Relaxed structures: P-4m2 HgCdTe2(001) [zincblende (100)] on I4/mmm Ba2ZnN2(001)

4 cells of HgCdTe2(001) on 5 of Ba2ZnN2(001), with [010] along [2-10]; the film is strained by +0.6% and +0.6% in the plane and −0.8% along its normal. The learned potential PET-MAD placed the film on the substrate, for up to three pairs of terminations. DFT then relaxed up to 6 Å on each side of the interface, with the rest of the substrate held and the rest of the film rigid, and the same atoms of each slab alone.

The interface (40 Ba, 16 Cd, 16 Hg, 40 N, 32 Te and 20 Zn atoms), relaxed in r2SCAN+rVV10:
164
Lattice="4.1458 8.2916 0 -8.2916 4.1458 0 0 0 64" pbc="T T F"
Ba -8.281 4.144 7.056
Ba -4.135 4.144 7.056
Ba 0.011 4.144 7.056
Ba -4.135 8.29 7.056
Ba 0.011 8.29 7.056
N -2.063 2.071 7.443
N -6.208 6.216 7.443
N -2.063 6.216 7.443
N 2.083 6.216 7.443
N -2.063 10.362 7.443
Zn -2.07 2.073 9.248
Zn -6.216 6.219 9.248
Zn -2.07 6.219 9.248
Zn 2.076 6.219 9.248
Zn -2.07 10.364 9.248
N -2.077 2.079 11.066
N -6.223 6.224 11.066
N -2.077 6.224 11.066
N 2.069 6.224 11.066
N -2.077 10.37 11.066
Ba -4.148 4.145 11.206
Ba -0.003 4.145 11.206
Ba -4.149 8.291 11.206
Ba -0.003 8.291 11.206
Ba 4.143 8.291 11.206
Ba -2.073 2.073 13.64
Ba -6.219 6.219 13.64
Ba -2.073 6.219 13.64
Ba 2.073 6.219 13.64
Ba -2.073 10.364 13.64
N 0 0 13.822
N -4.146 4.146 13.822
N 0 4.146 13.822
N -4.146 8.291 13.822
N 0 8.291 13.822
Zn 0 0 15.646
Zn -4.146 4.146 15.646
Zn 0 4.146 15.646
Zn -4.146 8.291 15.646
Zn 0 8.291 15.646
N 0 0 17.47
N -4.146 4.146 17.47
N 0 4.146 17.47
N -4.146 8.291 17.47
N 0 8.291 17.47
Ba -2.073 2.073 17.652
Ba -6.219 6.219 17.652
Ba -2.073 6.219 17.652
Ba 2.073 6.219 17.652
Ba -2.073 10.364 17.652
Ba 0 0 20.097
Ba -4.146 4.146 20.097
Ba 0 4.146 20.097
Ba -4.146 8.292 20.097
Ba 0 8.292 20.097
N -2.073 2.073 20.279
N -6.219 6.219 20.279
N -2.073 6.219 20.279
N 2.073 6.219 20.279
N -2.073 10.364 20.279
Zn -2.073 2.073 22.103
Zn -6.219 6.219 22.103
Zn -2.073 6.219 22.103
Zn 2.073 6.219 22.103
Zn -2.073 10.364 22.103
N -2.073 2.073 23.927
N -6.219 6.219 23.927
N -2.073 6.219 23.927
N 2.073 6.219 23.927
N -2.073 10.364 23.927
Ba 0 0 24.109
Ba -4.146 4.146 24.109
Ba 0 4.146 24.109
Ba -4.146 8.291 24.109
Ba 0 8.291 24.109
Ba -2.052 2.062 26.568
Ba -6.21 6.215 26.596
Ba -2.043 6.242 26.562
Ba 2.083 6.247 26.556
Ba -2.055 10.374 26.582
N -0.056 4.126 26.68
N -4.231 4.211 26.651
N -0.085 8.295 26.687
N 4.074 8.282 26.707
N -4.156 8.34 26.836
Zn -3.945 4.15 28.428
Zn -8.156 4.16 28.515
Zn 0.051 4.206 28.483
Zn 0.019 8.331 28.506
Zn -4.104 8.255 28.628
N -3.5 3.917 30.156
N -7.822 4.287 30.283
N 0.245 4.386 30.272
N 0.393 8.379 30.267
N -4.38 7.852 30.393
Ba 2.008 6.364 30.638
Ba -1.95 1.881 30.709
Ba -1.903 5.75 30.975
Ba -1.515 11.086 30.959
Ba -6.582 6.534 31.073
Hg -3.536 8.536 32.08
Te -4.516 5.16 33.719
Te -0.458 3.045 34.048
Te 1.353 6.54 34.15
Hg 2.58 8.909 34.154
Te -2.354 9.61 34.196
Cd -6.497 5.895 35.515
Cd -2.84 3.965 35.576
Cd -0.667 7.938 35.726
Cd -4.623 10.022 35.824
Te -7.777 3.978 37.242
Te 0.483 10.085 37.229
Te -1.645 5.875 37.315
Te -5.747 7.967 37.319
Hg -1.582 0.794 38.913
Hg -5.727 2.867 38.913
Hg 0.491 4.94 38.913
Hg -3.655 7.012 38.913
Te -0.545 2.867 40.546
Te -4.691 4.939 40.546
Te 1.528 7.012 40.546
Te -2.618 9.085 40.546
Cd -2.618 3.903 42.165
Cd -6.764 5.976 42.165
Cd -0.545 8.049 42.165
Cd -4.691 10.122 42.165
Te -3.655 1.83 43.783
Te -7.8 3.903 43.783
Te -1.582 5.976 43.783
Te -5.727 8.049 43.783
Hg -1.582 0.794 45.416
Hg -5.727 2.867 45.416
Hg 0.491 4.94 45.416
Hg -3.655 7.012 45.416
Te -0.545 2.867 47.049
Te -4.691 4.939 47.049
Te 1.528 7.012 47.049
Te -2.618 9.085 47.049
Cd -2.618 3.903 48.668
Cd -6.764 5.976 48.668
Cd -0.545 8.049 48.668
Cd -4.691 10.122 48.668
Te -3.655 1.83 50.287
Te -7.8 3.903 50.287
Te -1.582 5.976 50.287
Te -5.727 8.049 50.287
Hg -1.582 0.794 51.919
Hg -5.727 2.867 51.919
Hg 0.491 4.94 51.919
Hg -3.655 7.012 51.919
Te -4.697 4.929 53.549
Te 1.522 7.002 53.549
Te -0.54 2.88 53.551
Te -2.613 9.099 53.551
Cd -2.619 3.906 55.17
Cd -6.761 5.983 55.17
Cd -0.542 8.056 55.17
Cd -4.692 10.125 55.17
Te -3.375 1.693 56.859
Te -8.086 4.05 56.851
Te -1.867 6.123 56.851
Te -5.448 7.912 56.859
Hg 0.483 4.936 56.965
Hg -1.59 11.154 56.965

The strained slab of P-4m2 HgCdTe2(001) [zincblende (100)] alone (16 Cd, 16 Hg and 32 Te atoms), relaxed in r2SCAN+rVV10:
64
Lattice="4.1458 8.2916 0 -8.2916 4.1458 0 0 0 38.4" pbc="T T F"
Hg -1.581 0.828 7.647
Hg -3.654 7.046 7.647
Te -0.4 3.193 7.762
Te -4.838 4.682 7.761
Te 1.381 6.755 7.76
Te -2.473 9.411 7.761
Cd -2.621 3.934 9.441
Cd -6.766 6.008 9.441
Cd -0.547 8.08 9.44
Cd -4.694 10.153 9.44
Te -3.64 1.853 11.075
Te -7.813 3.939 11.075
Te -1.594 6.012 11.075
Te -5.713 8.072 11.075
Hg -1.581 0.821 12.699
Hg -5.727 2.894 12.699
Hg 0.492 4.967 12.699
Hg -3.654 7.04 12.699
Te -0.545 2.894 14.331
Te -4.691 4.967 14.331
Te 1.528 7.04 14.331
Te -2.618 9.113 14.331
Cd -2.618 3.93 15.95
Cd -6.763 6.003 15.95
Cd -0.545 8.076 15.95
Cd -4.691 10.149 15.95
Te -3.654 1.857 17.569
Te -7.8 3.93 17.569
Te -1.581 6.003 17.569
Te -5.727 8.076 17.569
Hg -1.581 0.821 19.202
Hg -5.727 2.894 19.202
Hg 0.492 4.967 19.202
Hg -3.654 7.04 19.202
Te -0.545 2.894 20.835
Te -4.691 4.967 20.835
Te 1.528 7.04 20.835
Te -2.618 9.113 20.835
Cd -2.618 3.93 22.453
Cd -6.763 6.003 22.453
Cd -0.545 8.076 22.453
Cd -4.691 10.149 22.453
Te -3.654 1.857 24.072
Te -7.8 3.93 24.072
Te -1.581 6.003 24.072
Te -5.727 8.076 24.072
Hg -1.581 0.821 25.705
Hg -5.727 2.894 25.705
Hg 0.492 4.967 25.705
Hg -3.654 7.04 25.705
Te -0.539 2.908 27.337
Te -4.697 4.956 27.334
Te 1.522 7.029 27.334
Te -2.612 9.126 27.337
Cd -2.618 3.934 28.956
Cd -6.761 6.01 28.955
Cd -0.542 8.083 28.955
Cd -4.691 10.152 28.956
Te -3.375 1.72 30.645
Te -8.086 4.078 30.636
Te -1.867 6.151 30.636
Te -5.448 7.939 30.645
Hg -5.735 2.89 30.75
Hg 0.484 4.963 30.75
